Relaxed structures: amorphous SiO2/HfO2 with an oxide layer of 75% Y and 25% Sn

Each slab has the added oxide between SiO2 below and HfO2 above. Learned potentials melted, quenched and relaxed it. DFT then relaxed only its middle, for up to 12 steps.

A slab (Hf24O109Si24Sn2Y6), relaxed in r2SCAN:
165
Lattice="10.5 0 0 0 10.5 0 0 0 29" pbc="T T F"
O 3.003 5.303 5.085
O 2.218 7.992 5.118
O 0.328 6.162 5.318
O 0.389 10.054 5.355
O 3.007 0.001 5.647
O 3.948 2.685 5.638
Si 1.937 6.441 5.623
O 8.006 0.011 5.776
O 9.13 8.247 5.844
Si 4.059 4.326 5.931
O 5.602 4.932 5.865
Si 1.809 9.397 5.88
O 8.254 5.712 6.082
Si 9.46 9.825 6.139
Si 9.542 6.713 6.196
Si 3.913 1.186 6.357
O 5.473 0.71 6.513
Si 6.841 5.403 6.862
Si 6.946 0.243 7.019
O 2.064 6.485 7.248
O 3.537 4.511 7.411
O 1.465 8.93 7.443
O 9.767 10.467 7.629
O 6.519 6.773 7.685
O 10.076 6.903 7.722
O 3.166 1.264 7.803
O 7.048 4.171 7.917
O 6.835 9.361 7.889
O 7.665 1.368 7.97
Si 1.074 7.456 8.083
Si 9.141 1.09 8.645
Si 2.819 5.174 8.74
Si 6.793 7.977 8.744
O 10.055 2.446 8.881
O 1.383 4.398 8.944
Si 3.512 0.688 9.333
O 2.706 6.881 9.277
Si 7.512 4.05 9.464
O 0.387 8.211 9.534
O 3.393 9.559 9.455
O 5.073 1.088 9.637
O 5.406 7.909 9.631
O 8.168 8.019 9.617
O 9.029 4.497 9.786
Si 0.095 3.792 9.871
O 9.15 0.046 9.97
O 3.816 4.767 10.001
Si 3.812 8.079 10.04
O 7.33 2.556 10.08
Si 9.512 8.855 10.064
O 6.442 5.009 10.217
O 2.578 1.389 10.46
Si 6.072 1.733 10.739
Si 5.104 4.544 10.987
O 0.363 2.646 11.094
O 0.426 5.06 11.092
O 5.22 2.947 11.469
O 3.506 7.721 11.539
O 6.744 0.658 11.711
Si 1.825 2.22 11.667
O 9.569 8.963 11.711
Sn 8.744 0.734 12.178
O 2.647 3.488 12.203
Y 2.411 5.92 12.204
Sn 9.413 5.015 12.358
O 4.891 5.309 12.369
O 7.651 4.325 12.726
O 8.607 6.833 12.813
O 0.672 7.017 12.828
O 1.497 1.229 12.936
Si 9.865 7.89 12.956
Y 4.306 3.457 13.781
Y 6.632 6.008 13.896
O 10.213 4.268 13.983
O 3.118 5.364 14.255
O 9.761 8.738 14.305
Si 1.53 1.452 14.554
O 5.427 1.727 15.041
O 2.774 2.419 14.984
O 5.834 4.39 15.077
O 4.939 7.143 15.127
O 0.14 2.017 15.159
O 2.096 0.116 15.275
Si 9.975 3.508 15.389
Si 3.533 6.364 15.448
O 7.606 7.114 15.572
O 2.266 7.359 15.737
O 8.442 3.336 15.974
Hf 9.297 8.165 16.144
Hf 3.902 1.099 16.222
O 4.463 9.619 16.234
Hf 6.438 2.949 16.312
O 0.145 4.486 16.489
Hf 6.026 8.291 16.575
O 7.84 9.444 16.56
Hf 2.225 9.1 16.696
O 3.654 5.601 16.876
O 0.307 9.093 17.064
O 4.434 2.668 17.346
O 9.807 6.816 17.75
O 6.133 6.721 17.849
O 2.748 0.451 17.927
O 6.729 1.5 17.888
Y 1.518 5.59 17.891
O 6.618 4.136 18.003
O 9.579 1.015 18.07
Y 8.772 4.855 18.098
O 2.947 8.328 18.405
Hf 7.92 10.445 18.378
O 6.106 9.182 18.485
Hf 4.8 5.093 18.551
O 0.285 3.769 18.817
O 2.915 4.531 19
Y 3.146 2.449 19.419
O 8.383 8.848 19.546
Hf 10.021 2.116 19.608
Hf 6.675 2.591 19.644
Hf 6.606 7.588 19.645
O 8.421 3.482 19.74
Hf 10.056 7.713 19.677
Hf 2.788 9.853 19.666
O 4.995 3.556 19.939
O 0.93 6.253 20.002
O 8.221 6.319 19.986
O 0.986 9.038 20.028
O 1.32 1.1 20.122
O 4.967 6.363 20.089
O 4.399 0.668 20.151
O 8.063 1.002 20.171
O 9.94 7.486 21.749
O 2.933 2.237 21.768
O 6.43 2.238 21.764
O 9.931 2.24 21.765
O 2.933 7.485 21.751
O 6.436 7.489 21.75
O 6.434 4.959 21.943
O 9.935 4.958 21.949
O 2.936 4.956 21.951
O 2.934 10.21 21.955
O 6.433 10.212 21.959
O 9.936 10.212 21.953
Hf 1.185 0.826 22.247
Hf 8.185 0.827 22.248
Hf 1.186 6.073 22.231
Hf 4.685 6.075 22.23
Hf 8.185 6.076 22.229
Hf 4.684 0.827 22.251
Hf 2.935 3.491 23.349
Hf 6.434 3.494 23.345
Hf 9.933 3.492 23.347
Hf 2.934 8.734 23.339
Hf 6.435 8.736 23.341
Hf 9.936 8.735 23.337
O 1.18 2.193 23.722
O 4.686 2.196 23.725
O 8.182 2.198 23.72
O 1.184 7.437 23.707
O 4.688 7.442 23.702
O 8.187 7.443 23.702
O 1.185 4.635 23.765
O 4.686 4.64 23.765
O 8.182 4.641 23.763
O 1.185 9.879 23.769
O 4.681 9.883 23.774
O 8.188 9.884 23.769

A slab (Hf24O109Si24Sn2Y6), relaxed in r2SCAN:
165
Lattice="10.5 0 0 0 10.5 0 0 0 29" pbc="T T F"
O 2.867 2.865 5.218
O 5.545 3.432 5.185
O 0.218 3.483 5.18
O 0.972 0.906 5.317
O 7.656 1.917 5.254
O 0.403 8.743 5.374
O 8.999 10.304 5.373
O 10.279 6.094 5.491
O 8.203 4.44 5.589
Si 1.363 2.436 5.707
Si 7.058 3.302 5.802
Si 9.795 4.607 5.941
O 2.228 7.192 5.903
Si 0.024 10.211 5.895
Si 7.805 0.562 6.118
Si 4.264 2.882 6.064
Si 0.621 7.326 6.114
O 6.435 10.212 6.114
O 4.045 9.175 6.364
O 4.459 1.349 6.593
Si 3.308 7.849 6.912
Si 5.028 10.358 6.897
O 4.31 6.599 7.202
O 1.403 2.57 7.329
O 4.238 3.925 7.322
O 6.815 3.069 7.373
O 0.079 10.281 7.532
O 10.083 4.404 7.552
O 8.265 0.832 7.663
O 2.075 5.135 7.734
O 0.199 7.421 7.698
Si 3.682 5.298 7.955
Si 1.043 3.939 8.128
O 2.537 8.238 8.301
O 5.268 10.115 8.476
Si 9.358 0.05 8.585
Si 7.221 3.279 8.931
Si 1.177 7.633 9.001
O 8.668 9.18 9.209
O 8.766 3.12 9.33
O 6.666 4.701 9.44
O 4.122 5.349 9.492
O 0.824 3.517 9.672
O 6.599 2.146 9.948
O 1.497 6.339 9.882
O 9.916 0.51 10.043
Si 4.879 10.038 10.049
O 0.544 8.645 10.095
Si 9.851 3.595 10.404
Si 5.42 5.068 10.398
O 4.786 8.484 10.379
Si 9.669 9.373 10.508
O 3.598 0.424 10.571
O 9.704 5.098 10.941
O 6.088 0.015 11.087
Si 6.725 1.428 11.363
O 5.126 3.817 11.399
O 5.712 6.318 11.353
Sn 1.019 5.535 11.614
O 9.902 2.67 11.74
O 2.585 4.348 11.738
Si 4.881 7.642 11.759
O 3.284 7.345 12.037
O 9.146 9.276 11.99
Sn 2.877 0.65 12.404
Si 3.917 3.92 12.501
O 1.629 9.534 12.475
O 7.348 1.719 12.751
O 0.769 7.091 12.772
Si 2.079 8.016 12.865
O 5.534 8.342 13.021
O 1.186 1.537 13.119
O 3.822 2.379 13.063
Si 0.157 2.864 13.169
O 0.562 4.398 13.433
Y 10.017 10.355 13.555
O 4.341 4.921 13.697
O 3.713 10.463 14.029
O 9.722 2.212 14.347
O 2.541 7.886 14.426
Y 5.076 9.016 14.942
O 6.914 3.812 14.965
Hf 7.655 1.923 15.094
O 0.951 9.888 15.199
O 6.076 0.723 15.307
Y 4.141 1.73 15.292
Hf 5.444 5.042 15.346
O 8.931 0.213 15.514
O 1.638 3.039 15.5
Y 1.28 5.182 15.711
Si 1.726 8.549 15.711
O 5.268 6.99 15.774
Hf 0.831 1.402 15.982
O 4.216 3.699 16.058
O 0.73 7.345 16.199
O 3.084 8.892 16.557
O 2.61 0.912 16.729
O 8.049 2.348 17.025
O 10.095 5.133 17.105
O 2.767 5.47 17.336
O 10.452 1.837 17.7
Y 8.901 0.04 17.767
O 5.435 5.199 17.768
Y 4.124 7.152 17.752
O 0.057 9.078 17.817
O 5.317 9.193 17.754
O 4.727 1.813 17.946
Hf 3.8 3.821 18.043
Hf 9.649 7.123 17.958
Hf 9.008 3.76 18.177
Hf 3.612 10.346 18.19
O 8.02 8.404 18.274
O 8.19 5.696 18.618
O 2.248 3.19 18.984
O 2.858 8.493 19.02
O 7.34 0.369 19.22
O 7.359 3.417 19.379
Hf 6.421 9.025 19.389
O 2.161 0.358 19.452
Hf 6.055 1.866 19.466
Hf 0.899 1.955 19.544
Hf 6.434 5.264 19.49
Hf 1.036 9.076 19.552
O 5.475 7.149 19.727
O 10.365 7.297 19.758
O 4.906 0.085 19.949
O 10.148 0.173 19.947
O 10.013 3.45 19.865
O 4.893 3.738 19.895
O 0.874 1.913 21.589
O 6.123 1.912 21.587
O 0.876 5.414 21.59
O 6.126 5.415 21.59
O 0.875 8.913 21.589
O 6.125 8.913 21.59
O 3.596 1.911 21.784
O 8.847 1.911 21.783
O 3.596 5.41 21.785
O 8.847 5.41 21.785
O 3.597 8.909 21.785
O 8.847 8.91 21.785
Hf 4.71 0.16 22.072
Hf 9.96 0.16 22.072
Hf 4.71 3.66 22.073
Hf 9.962 3.66 22.073
Hf 4.712 7.16 22.074
Hf 9.961 7.161 22.073
Hf 2.125 1.909 23.173
Hf 7.374 1.909 23.173
Hf 2.125 5.408 23.175
Hf 7.375 5.408 23.174
Hf 2.125 8.907 23.174
Hf 7.375 8.908 23.173
O 0.829 0.162 23.546
O 6.078 0.164 23.546
O 0.828 3.662 23.547
O 6.079 3.663 23.545
O 0.828 7.164 23.549
O 6.078 7.163 23.548
O 3.27 0.158 23.595
O 8.52 0.158 23.596
O 3.271 3.659 23.599
O 8.521 3.659 23.597
O 3.269 7.156 23.598
O 8.519 7.158 23.597

A slab (Hf24O109Si24Sn2Y6), relaxed in r2SCAN:
165
Lattice="10.5 0 0 0 10.5 0 0 0 29" pbc="T T F"
O 1.528 5.65 5.22
O 10.086 7.745 5.319
O 2.357 2.89 5.421
O 7.409 8.107 5.408
O 4.692 8.739 5.361
O 2.846 0.21 5.469
O 0.362 1.265 5.495
O 3.949 4.829 5.845
O 2.122 8.178 5.84
Si 0.961 7.053 5.902
O 8.904 10.155 5.889
Si 1.901 1.433 5.983
Si 2.369 4.428 5.975
Si 8.849 8.543 6.041
O 8.444 2.309 6.121
O 6.804 4.389 6.134
Si 3.306 9.261 6.067
Si 5.981 8.136 6.171
Si 9.491 1.085 6.341
Si 5.364 5.053 6.615
O 5.612 6.641 6.655
Si 8.04 3.655 6.944
O 9.398 4.539 7.196
O 1.598 4.3 7.431
O 0.579 6.617 7.419
O 6.166 9.104 7.479
O 1.927 1.31 7.616
O 8.875 8.168 7.615
O 3.611 9.394 7.667
O 9.86 1.13 7.928
Si 0.256 5.11 7.934
O 5.057 4.369 8.046
O 7.438 3.297 8.421
Si 4.966 9.235 8.558
Si 0.757 1.27 8.733
Si 9.8 8.996 8.923
Si 5.951 3.525 9.104
O 0.603 10.091 9.104
O 5.385 2.046 9.32
O 4.826 7.813 9.41
O 0.009 4.944 9.495
O 0.046 7.755 9.659
O 0.899 2.4 9.806
O 5.121 10.187 9.79
O 8.683 9.662 9.894
Si 5.574 1.02 10.557
O 5.715 4.188 10.584
O 2.606 8.393 10.677
Si 4.034 7.518 10.786
O 3.052 3.522 10.874
O 3.845 5.941 10.927
Si 1.082 7.903 10.915
O 7.125 0.886 11.007
Si 0.081 5.268 11.05
Si 1.64 2.812 11.206
Si 8.382 10.433 11.293
Si 4.298 4.455 11.393
O 1.22 6.356 11.401
O 9.187 5.779 11.691
O 4.674 1.178 11.837
O 0.62 3.961 11.882
O 9.473 0.915 12.009
O 0.217 8.692 12.034
O 1.655 1.514 12.076
O 4.65 8.033 12.209
O 8.071 9.232 12.39
Y 3.056 0.099 12.661
Sn 9.221 7.497 12.683
O 4.454 4.294 12.988
Si 9.708 1.203 13.602
O 2.495 8.535 13.607
Si 4.016 7.998 13.767
O 7.65 7.198 13.856
O 10.358 2.576 14.177
O 10.439 6.846 14.152
O 0.203 0.123 14.305
O 8.193 1.15 14.28
O 4.814 9.368 14.327
O 3.138 1.356 14.411
Y 0.361 4.681 14.357
O 4.057 6.583 14.528
Y 7.207 9.424 14.524
Hf 4.242 4.544 14.96
Y 0.786 8.674 15.101
O 2.217 4.093 15.352
O 5.278 2.575 15.521
O 9.035 4.746 15.592
Sn 7.661 6.26 15.581
Hf 4.348 0.539 15.728
Y 1.36 1.63 15.689
O 6.086 5.092 15.738
O 6.335 0.312 15.945
Hf 7.223 2.084 15.858
O 2.361 9.97 15.94
O 6.462 7.953 15.99
O 9.166 8.968 15.992
O 3.932 4.808 17.175
O 8.263 1.065 17.308
O 0.52 3.069 17.347
O 3.407 1.276 17.379
O 7.458 3.478 17.439
Si 5.837 8.418 17.429
O 4.497 9.327 17.357
O 0.472 5.654 17.537
O 0.569 0.336 17.636
O 7.92 6.033 17.567
Hf 9.336 4.405 17.834
Hf 9.133 9.797 17.838
Hf 2.125 4.431 17.924
Hf 5.827 4.852 17.915
Hf 2.49 9.763 17.916
O 1.439 8.147 17.953
O 5.6 7.053 18.245
O 7.15 8.976 18.279
O 5.372 3.112 18.861
O 9.394 8.167 19.085
Hf 0.469 1.764 19.193
Y 7.434 1.93 19.22
Hf 0.514 6.877 19.215
Hf 4.077 1.734 19.307
O 2.278 2.919 19.25
O 9.424 3.047 19.321
Hf 7.57 7.094 19.299
O 2.109 5.614 19.562
O 9.312 5.67 19.623
O 2.367 0.295 19.675
O 9.372 0.42 19.674
O 5.687 0.574 19.69
O 6.376 5.404 19.738
O 0.587 1.591 21.356
O 4.088 1.59 21.358
O 7.59 1.593 21.357
O 0.59 6.84 21.356
O 4.089 6.84 21.353
O 7.588 6.842 21.355
O 0.592 4.314 21.552
O 4.09 4.313 21.553
O 7.59 4.315 21.551
O 0.595 9.565 21.554
O 4.091 9.563 21.553
O 7.59 9.565 21.552
Hf 2.343 0.179 21.843
Hf 5.841 0.179 21.842
Hf 9.342 0.178 21.84
Hf 2.341 5.428 21.84
Hf 5.841 5.429 21.839
Hf 9.341 5.429 21.838
Hf 0.591 2.842 22.941
Hf 4.091 2.843 22.942
Hf 7.591 2.843 22.941
Hf 0.592 8.092 22.94
Hf 4.09 8.091 22.94
Hf 7.59 8.093 22.94
O 9.341 1.546 23.313
O 2.339 1.551 23.312
O 5.84 1.55 23.312
O 2.343 6.8 23.31
O 5.839 6.799 23.31
O 9.339 6.797 23.31
O 2.341 3.991 23.37
O 5.841 3.991 23.367
O 9.341 3.988 23.363
O 2.341 9.241 23.372
O 5.84 9.24 23.368
O 9.341 9.237 23.363

A slab (Hf24O109Si24Sn2Y6), relaxed in r2SCAN:
165
Lattice="10.5 0 0 0 10.5 0 0 0 29" pbc="T T F"
O 2.196 9.582 5.069
O 3.457 1.497 5.208
O 4.907 9.695 5.227
O 2.229 6.995 5.354
O 3.56 4.339 5.451
O 10.252 8.343 5.584
Si 3.481 10.419 5.639
Si 1.383 8.343 5.788
O 7.583 8.795 5.839
Si 3.714 2.834 6.138
Si 2.72 5.62 6.118
O 10.402 2.577 6.349
Si 6.082 9.27 6.304
O 9.355 0.16 6.424
O 1.267 4.969 6.438
Si 9.071 9.065 6.495
O 5.261 2.635 6.658
O 6.335 0.138 7.119
Si 0.986 3.529 7.112
Si 9.438 1.567 7.205
O 2.467 2.821 7.235
O 5.471 8.047 7.168
O 3.37 10.364 7.279
O 7.912 2.169 7.357
O 3.667 6.087 7.364
O 1.453 8.596 7.394
Si 6.341 1.71 7.474
O 9.073 8.654 8.084
Si 4.519 7.212 8.176
Si 2.511 9.425 8.297
O 0.241 3.894 8.486
O 10.253 1.353 8.599
O 9.43 6.233 8.824
O 3.45 8.221 8.887
O 6.026 1.79 9.044
O 1.55 10.088 9.324
O 5.392 6.583 9.391
Si 8.974 7.701 9.367
Si 10.324 5.051 9.55
Si 0.851 0.974 9.715
O 2.073 2.012 9.938
O 1.058 5.935 10.233
O 7.534 7.872 10.2
O 10.074 8.102 10.531
Si 6.05 1.969 10.642
O 9.485 4.313 10.702
Si 5.999 7.316 10.713
O 3.463 0.053 11.023
O 4.546 2.461 10.979
O 0.181 0.57 11.09
O 7.223 3.018 11.059
Si 0.882 7.284 11.141
Si 3.132 1.667 11.163
O 4.889 8.365 11.282
O 6.341 0.555 11.401
O 2.212 8.143 11.454
Si 8.579 3.533 11.815
Si 3.524 9.135 11.793
O 6.476 6.43 11.963
O 8.653 10.28 12.349
Si 9.967 0.806 12.495
O 2.436 2.088 12.511
O 9.467 2.344 12.461
O 0.155 6.829 12.563
Si 7.113 0.231 12.802
Y 8.418 7.942 12.846
O 8.222 4.586 12.977
O 3.512 9.506 13.368
O 6.669 9.322 13.501
Sn 6.466 5.201 13.629
O 0.312 0.285 13.74
O 7.166 1.51 13.718
O 5.141 3.791 13.659
O 2.086 5.395 13.961
Si 0.902 6.475 14.003
Y 3.012 3.328 14.094
O 7.252 6.899 14.478
O 1.404 7.865 14.617
O 9.137 8.609 14.718
O 4.198 1.252 14.833
Si 3.73 10.185 14.844
O 10.35 5.842 15.084
Hf 0.321 9.465 15.276
Y 6.095 2.221 15.358
O 1.312 3.099 15.524
O 6.796 4.598 15.577
Hf 6.657 8.666 15.584
O 4.75 9.214 15.642
O 2.392 10.145 15.821
O 7.061 0.074 16.17
O 3.724 4.508 16.154
Y 8.569 5.924 16.307
O 9.869 0.471 16.428
Y 1.695 5.26 16.378
Hf 0.215 2.265 16.908
O 9.012 3.51 16.929
O 5.942 7.083 16.97
Sn 5.398 5.098 17.077
O 8.167 8.234 17.219
O 0.759 8.686 17.263
O 5.811 3.123 17.5
Hf 8.306 10.39 17.737
Hf 2.629 9.563 17.843
O 1.258 3.841 17.931
O 10.193 6.031 18.011
O 3.181 7.656 18.064
O 1.623 1.019 18.2
O 7.197 5.345 18.296
Hf 7.774 3.327 18.467
O 4.155 0.355 18.618
O 7.238 1.367 18.735
Y 3.439 2.752 18.738
O 9.683 1.811 18.769
O 4.119 5.019 18.767
Hf 6.97 7.48 18.91
O 6.721 9.48 18.89
Hf 0.053 7.865 18.974
O 9.696 9.792 19.135
Hf 0.265 4.641 19.523
Hf 3.494 6.616 19.689
Hf 5.761 0.564 19.754
Hf 0.411 0.695 19.801
O 1.621 9.172 19.771
O 1.426 6.351 19.868
O 8.721 7.597 19.92
O 8.908 3.875 20.008
O 5.22 7.627 20.027
O 5.154 2.474 20.085
O 1.614 3.084 20.139
O 3.466 9.958 21.649
O 10.47 9.959 21.649
O 3.469 4.709 21.668
O 6.972 4.711 21.667
O 10.47 4.711 21.667
O 6.969 9.958 21.651
O 10.47 7.432 21.85
O 3.474 2.185 21.857
O 6.973 2.187 21.859
O 10.472 2.188 21.858
O 3.471 7.433 21.852
O 6.971 7.432 21.851
Hf 5.221 8.55 22.133
Hf 8.721 8.548 22.134
Hf 1.721 8.55 22.134
Hf 1.723 3.302 22.153
Hf 5.222 3.301 22.154
Hf 8.722 3.303 22.153
Hf 3.472 0.711 23.236
Hf 6.973 0.713 23.238
Hf 10.472 0.713 23.237
Hf 3.471 5.97 23.247
Hf 6.97 5.969 23.248
Hf 10.471 5.969 23.247
O 1.719 4.677 23.622
O 5.221 4.678 23.622
O 8.72 4.677 23.623
O 1.722 9.924 23.602
O 5.22 9.924 23.6
O 8.724 9.922 23.602
O 1.722 1.863 23.673
O 5.224 1.862 23.676
O 8.722 1.861 23.675
O 1.72 7.119 23.667
O 5.221 7.119 23.669
O 8.72 7.118 23.669

A slab (Hf24O109Si24Sn2Y6), relaxed in r2SCAN:
165
Lattice="10.5 0 0 0 10.5 0 0 0 29" pbc="T T F"
O 2.8 1.732 5.043
O 3.78 4.45 5.136
O 2.109 9.531 5.276
O 5.702 6.305 5.391
O 2.849 6.98 5.468
Si 3.501 2.99 5.826
Si 4.111 5.93 5.787
O 8.087 7.658 5.862
Si 2.239 0.499 5.974
Si 1.842 8.138 6.117
O 0.204 7.961 6.174
O 4.866 2.257 6.316
O 8.111 5.045 6.264
Si 7.133 6.383 6.264
O 0.777 1.049 6.401
O 9.102 10.183 6.379
Si 9.228 8.556 6.631
O 8.94 2.442 6.689
Si 9.775 1.052 6.988
O 2.535 3.349 7.09
O 3.264 0.193 7.255
Si 8.142 3.76 7.289
O 4.159 5.885 7.411
O 6.579 3.515 7.567
O 2.259 8.384 7.686
Si 5.511 2.351 7.79
O 6.653 6.576 7.806
O 4.837 8.443 7.82
Si 3.508 9.333 8.149
O 8.918 8.432 8.222
Si 5.133 6.892 8.254
O 6.283 1.079 8.436
O 9.939 0.973 8.608
Si 2.794 3.078 8.659
O 8.663 4.085 8.8
O 4.367 2.756 8.859
O 1.97 1.786 9.105
O 2.658 4.459 9.548
O 6.986 9.394 9.481
Si 0.491 1.587 9.692
O 4.618 6.476 9.736
Si 8.349 8.593 9.695
O 3.274 9.739 9.673
Si 6.476 0.339 9.859
O 0.168 3.112 10.105
Si 9.331 3.955 10.265
Si 3.48 5.529 10.467
O 7.81 7.318 10.476
O 7.634 1.084 10.697
O 9.427 9.212 10.693
O 9.504 5.446 10.848
O 5.262 0.233 10.89
O 0.538 0.658 10.979
O 6.793 5.198 11.18
O 2.415 6.499 11.196
Si 3.811 10.086 11.18
Si 8.123 6.09 11.411
O 8.568 3.246 11.524
O 4.248 4.776 11.695
Si 0.059 9.777 11.661
O 1.229 8.696 11.844
Si 7.434 2.161 11.864
O 5.964 2.833 11.863
O 3.872 8.616 11.901
O 2.984 0.561 12.121
Si 5.743 4.41 12.107
Si 2.514 7.765 12.198
O 8.273 6.317 13.01
O 10.046 10.19 13.128
O 7.638 1.587 13.349
O 6.174 4.747 13.674
O 2.484 7.338 13.758
Y 2.277 0.91 14.059
Si 7.335 5.826 14.252
Hf 9.018 0.781 14.455
O 2.775 2.888 14.459
O 0.118 1.88 14.806
O 6.675 7.082 14.953
O 4.137 9.724 14.965
O 8.161 4.836 15.28
Sn 2.795 8.347 15.432
O 8.496 9.553 15.433
O 1.303 9.824 15.517
Y 6.026 8.856 15.903
Y 6.42 3.386 16
Y 9.937 3.601 15.964
O 8.194 1.876 16.09
Hf 3.172 3.689 16.122
O 4.708 2.089 16.248
O 4.754 4.879 16.274
O 1.201 7.386 16.326
Hf 10.168 8.875 16.271
O 1.326 4.574 16.409
O 4.116 7.688 16.804
O 9.496 7.645 17.678
O 2.833 2.619 17.847
O 6.643 7.556 17.771
O 9.982 10.18 17.799
O 6.383 10.264 17.761
O 9.977 2.379 17.895
Sn 1.107 6.071 17.885
O 3.121 10.412 17.923
O 6.549 2.323 18.022
O 6.677 4.929 17.975
O 9.784 5.053 17.974
Hf 4.928 6.198 17.966
Hf 4.688 1.175 18.09
Hf 8.228 1.19 18.171
O 3.009 5.431 18.22
Y 1.275 1.064 18.28
Hf 8.161 6.335 18.456
O 1.113 7.708 19.121
O 4.839 7.667 19.496
Y 3.031 8.867 19.464
Hf 9.946 8.898 19.532
Hf 6.421 8.959 19.473
O 4.639 2.534 19.635
Hf 6.46 3.638 19.602
Hf 10.017 3.644 19.585
Hf 2.939 3.799 19.567
O 8.275 2.492 19.758
O 8.246 10.305 19.799
O 1.246 2.573 19.863
O 4.84 5.022 19.916
O 1.133 5.069 19.906
O 8.206 7.745 19.892
O 8.214 5.026 20.045
O 1.079 10.194 19.993
O 4.892 10.315 19.955
O 2.979 3.898 21.648
O 6.479 3.897 21.65
O 2.979 9.147 21.648
O 6.478 9.148 21.649
O 9.977 9.149 21.648
O 9.978 3.899 21.651
O 2.979 1.174 21.844
O 6.479 1.175 21.846
O 9.979 1.176 21.845
O 2.979 6.425 21.846
O 6.48 6.424 21.846
O 9.98 6.427 21.842
Hf 1.228 0.063 22.13
Hf 4.729 0.062 22.133
Hf 8.228 0.063 22.133
Hf 1.228 5.313 22.133
Hf 4.729 5.313 22.133
Hf 8.229 5.312 22.133
Hf 2.979 2.648 23.232
Hf 6.479 2.65 23.234
Hf 9.979 2.648 23.234
Hf 2.979 7.898 23.233
Hf 6.481 7.897 23.233
Hf 9.979 7.897 23.231
O 1.232 3.943 23.605
O 4.725 3.943 23.606
O 8.226 3.944 23.608
O 1.227 9.193 23.604
O 4.728 9.192 23.606
O 8.228 9.193 23.606
O 1.228 1.502 23.656
O 4.729 1.502 23.657
O 8.229 1.504 23.658
O 1.228 6.752 23.658
O 4.73 6.752 23.658
O 8.232 6.752 23.658

A slab (Hf24O109Si24Sn2Y6), relaxed in r2SCAN:
165
Lattice="10.5 0 0 0 10.5 0 0 0 30" pbc="T T F"
O 2.996 5.014 5.456
O 5.246 6.572 5.797
O 5.366 3.873 5.857
Si 4.455 5.193 6.159
O 0.257 4.085 6.421
O 7.318 8.254 6.392
Si 1.819 4.564 6.524
O 7.016 1.911 6.596
O 10.146 8.079 6.746
Si 5.887 7.631 6.882
O 3.101 0.407 6.978
O 2.465 3.141 7.045
Si 5.922 2.995 7.117
O 4.772 8.794 7.135
O 1.563 6.036 7.187
Si 8.675 8.676 7.23
O 8.685 10.321 7.278
Si 8.118 1.306 7.63
Si 0.922 7.451 7.626
O 2.119 8.527 7.564
Si 3.167 1.871 7.725
O 9.255 2.443 7.741
Si 3.418 9.474 7.711
O 4.248 5.209 7.817
O 4.739 2.2 7.874
Si 10.026 3.853 7.874
O 6.521 4.073 8.208
O 9.201 5.213 8.275
O 6.17 6.789 8.255
Si 5.619 5.339 8.727
O 8.483 7.932 8.655
O 7.323 1.287 9.045
O 0.644 3.569 9.028
O 0.328 7.123 9.12
O 2.486 1.594 9.181
Si 9.276 6.598 9.174
O 3.622 9.763 9.313
Si 1.714 2.837 9.995
O 2.794 4.034 10.241
O 9.193 10.13 10.177
O 5.244 5.372 10.291
Si 7.689 0.365 10.36
O 6.609 9.694 10.495
O 1.356 10.036 10.451
O 8.765 6.416 10.716
Si 2.949 9.967 10.765
Y 6.628 7.727 11.071
Si 10.434 9.74 11.134
Si 3.994 4.598 11.165
O 0.993 2.321 11.347
O 7.848 1.419 11.526
O 0.005 8.193 11.643
O 3.201 8.567 11.55
O 3.424 0.743 11.701
O 4.666 3.26 11.761
O 3.41 5.825 12.036
Si 9.424 7.104 12.165
O 10.359 0.154 12.468
Si 4.302 1.869 12.591
Si 3.727 7.376 12.556
O 5.31 7.497 12.632
O 8.133 7.958 12.646
Si 0.216 1.735 12.679
O 5.593 1.108 13.081
O 9.493 2.618 13.172
O 9.97 6.045 13.202
Sn 7.434 1.807 13.388
O 1.248 1.496 13.942
O 3.492 2.499 13.853
O 2.861 7.6 13.896
O 1.32 4.184 14.024
O 7.262 3.438 14.357
Si 2.037 2.847 14.5
O 7.962 0.297 14.594
Y 1.909 9.586 14.647
Y 9.149 4.327 14.714
Y 1.21 6.33 14.797
Y 8.037 8.385 14.881
O 7.702 6.12 14.958
O 10.311 8.514 15.011
O 3.856 9.568 15.771
O 5.785 7.508 15.903
O 5.236 4.918 15.988
Si 6.467 6.005 16.027
O 2.134 2.857 16.115
Si 8.395 0.735 16.157
O 9.579 1.831 16.197
O 10.464 5.402 16.273
O 1.808 8.005 16.292
O 1.444 0.09 16.555
O 8.698 9.668 16.647
O 2.691 5.698 16.674
Hf 3.862 7.603 16.767
O 7.113 1.319 16.913
O 4.473 1.98 16.928
Hf 3.813 3.876 16.964
Hf 0.145 9.081 17.132
Sn 3.494 0.249 17.341
O 7.232 5.792 17.441
Y 0.638 2.006 17.821
Hf 0.964 5.471 18.004
O 3.436 8.793 18.319
O 4.798 6.71 18.436
O 0.138 7.439 18.41
Hf 6.2 1.838 18.534
O 10.181 0.098 18.56
O 2.342 3.848 18.592
O 10.218 4.022 18.61
O 4.905 3.798 18.732
O 4.87 0.347 18.858
O 2.343 0.99 18.906
Hf 6.339 5.338 19.126
O 7.348 3.45 19.232
O 7.361 0.72 19.679
O 2.179 6.257 19.714
Hf 3.788 7.514 20.064
Hf 9.127 0.377 20.271
Hf 3.527 3.933 20.262
Hf 8.997 4.139 20.26
Hf 3.487 0.129 20.352
O 7.729 5.699 20.363
Hf 0.613 7.543 20.397
O 2.174 8.861 20.523
O 9.874 2.185 20.721
O 4.693 5.56 20.736
O 4.283 2.15 20.77
O 10.325 5.669 20.817
O 4.77 9.108 20.835
O 9.922 9.088 20.837
O 8.716 0.403 22.441
O 8.717 3.88 22.443
O 3.479 7.391 22.447
O 8.73 7.391 22.438
O 3.465 0.402 22.452
O 3.467 3.881 22.451
O 0.747 0.393 22.648
O 5.994 0.393 22.647
O 0.747 3.886 22.648
O 5.995 3.886 22.647
O 0.757 7.389 22.638
O 6.005 7.39 22.635
Hf 4.878 2.14 22.938
Hf 10.13 2.139 22.931
Hf 4.891 5.639 22.929
Hf 10.143 5.638 22.925
Hf 4.89 9.14 22.931
Hf 10.143 9.14 22.923
Hf 2.22 0.391 24.039
Hf 7.473 0.392 24.03
Hf 2.222 3.886 24.038
Hf 7.473 3.886 24.031
Hf 2.228 7.388 24.032
Hf 7.48 7.389 24.023
O 3.516 2.142 24.42
O 8.767 2.141 24.41
O 3.524 5.638 24.402
O 8.775 5.638 24.393
O 3.524 9.142 24.403
O 8.775 9.143 24.392
O 1.072 2.139 24.461
O 6.325 2.141 24.46
O 1.083 5.642 24.456
O 6.335 5.644 24.451
O 1.083 9.136 24.454
O 6.336 9.137 24.453
